Relaxed surfaces of TiRhCu2 (I4/mmm)

Miller indices refer to the conventional cell with roughly a = 3.6 Å, c = 8.2 Å. A slab's termination, or an adsorbate's site, needn't be the most stable one. Unless it was free, the lattice is the bulk crystal's, which may come from another functional.

A (112) slab (8 Cu, 4 Rh and 4 Ti atoms), relaxed in r2SCAN:
16
Lattice="4.7901 0 0 0 5.0484 0 0 0 21.1359" pbc="T T F"
Rh 1.332 0 7.335
Cu 3.708 1.234 7.365
Cu 3.708 3.814 7.365
Ti 1.285 2.524 7.474
Ti 0.074 0 9.377
Cu 2.43 1.265 9.523
Rh 0.009 2.524 9.506
Cu 2.43 3.783 9.523
Rh 3.451 0 11.63
Cu 1.03 1.259 11.613
Cu 1.03 3.789 11.613
Ti 3.385 2.524 11.759
Ti 2.175 0 13.661
Cu 4.542 1.29 13.771
Rh 2.128 2.524 13.801
Cu 4.542 3.759 13.771

A (112) slab with CO added as an adsorbate (1 C, 16 Cu, 1 O, 8 Rh and 8 Ti atoms), relaxed in r2SCAN with the first 16 atoms held:
34
Lattice="4.7901 5.0484 0 -4.7901 5.0484 0 0 0 21.1359" pbc="T T F"
Cu -1.082 1.234 6.115
Cu -1.082 3.814 6.115
Rh -3.458 5.048 6.085
Rh 1.332 5.048 6.085
Cu -1.082 6.283 6.115
Cu -1.082 8.862 6.115
Ti 1.285 2.524 6.224
Ti 1.285 7.573 6.224
Ti -4.716 5.048 8.127
Ti 0.074 5.048 8.127
Rh 0.009 2.524 8.256
Cu -2.36 3.783 8.273
Cu 2.43 3.783 8.273
Cu -2.36 6.313 8.273
Cu 2.43 6.313 8.273
Rh 0.009 7.573 8.256
Cu 1.041 1.279 10.391
Cu 1.041 3.769 10.391
Rh -1.341 5.049 10.387
Rh 3.45 5.048 10.387
Cu 1.033 6.293 10.352
Cu 1.034 8.851 10.352
Ti -1.402 2.524 10.512
Ti -1.366 7.572 10.463
Ti -2.661 5.023 12.426
Ti 2.129 5.074 12.427
Cu -0.274 6.328 12.493
Rh 2.069 7.572 12.54
Cu -0.274 8.817 12.492
Cu -0.302 1.287 12.559
Cu -0.302 3.761 12.558
Rh 2.025 2.524 12.699
C 2.274 2.528 14.56
O -2.321 7.579 15.691

A (112) slab with CO added as an adsorbate (1 C, 16 Cu, 1 O, 8 Rh and 8 Ti atoms), relaxed in r2SCAN with the first 16 atoms held:
34
Lattice="4.7901 5.0484 0 -4.7901 5.0484 0 0 0 21.1359" pbc="T T F"
Cu -1.082 1.234 6.115
Cu -1.082 3.814 6.115
Rh -3.458 5.048 6.085
Rh 1.332 5.048 6.085
Cu -1.082 6.283 6.115
Cu -1.082 8.862 6.115
Ti 1.285 2.524 6.224
Ti 1.285 7.573 6.224
Ti -4.716 5.048 8.127
Ti 0.074 5.048 8.127
Rh 0.009 2.524 8.256
Cu -2.36 3.783 8.273
Cu 2.43 3.783 8.273
Cu -2.36 6.313 8.273
Cu 2.43 6.313 8.273
Rh 0.009 7.573 8.256
Cu 1.039 1.271 10.37
Cu 1.035 3.796 10.379
Rh -1.337 5.049 10.396
Rh 3.453 5.048 10.367
Cu 1.031 6.31 10.357
Cu 1.033 8.847 10.357
Ti -1.397 2.532 10.505
Ti -1.384 7.591 10.487
Ti -2.642 5.057 12.431
Cu -0.289 1.274 12.508
Ti 2.139 5.111 12.464
Cu -0.271 6.353 12.512
Rh 2.109 7.58 12.537
Cu -0.264 8.817 12.505
Rh 2.095 2.449 12.58
Cu -0.264 3.774 12.578
C 1.366 3.825 14.046
O 1.115 3.516 15.146
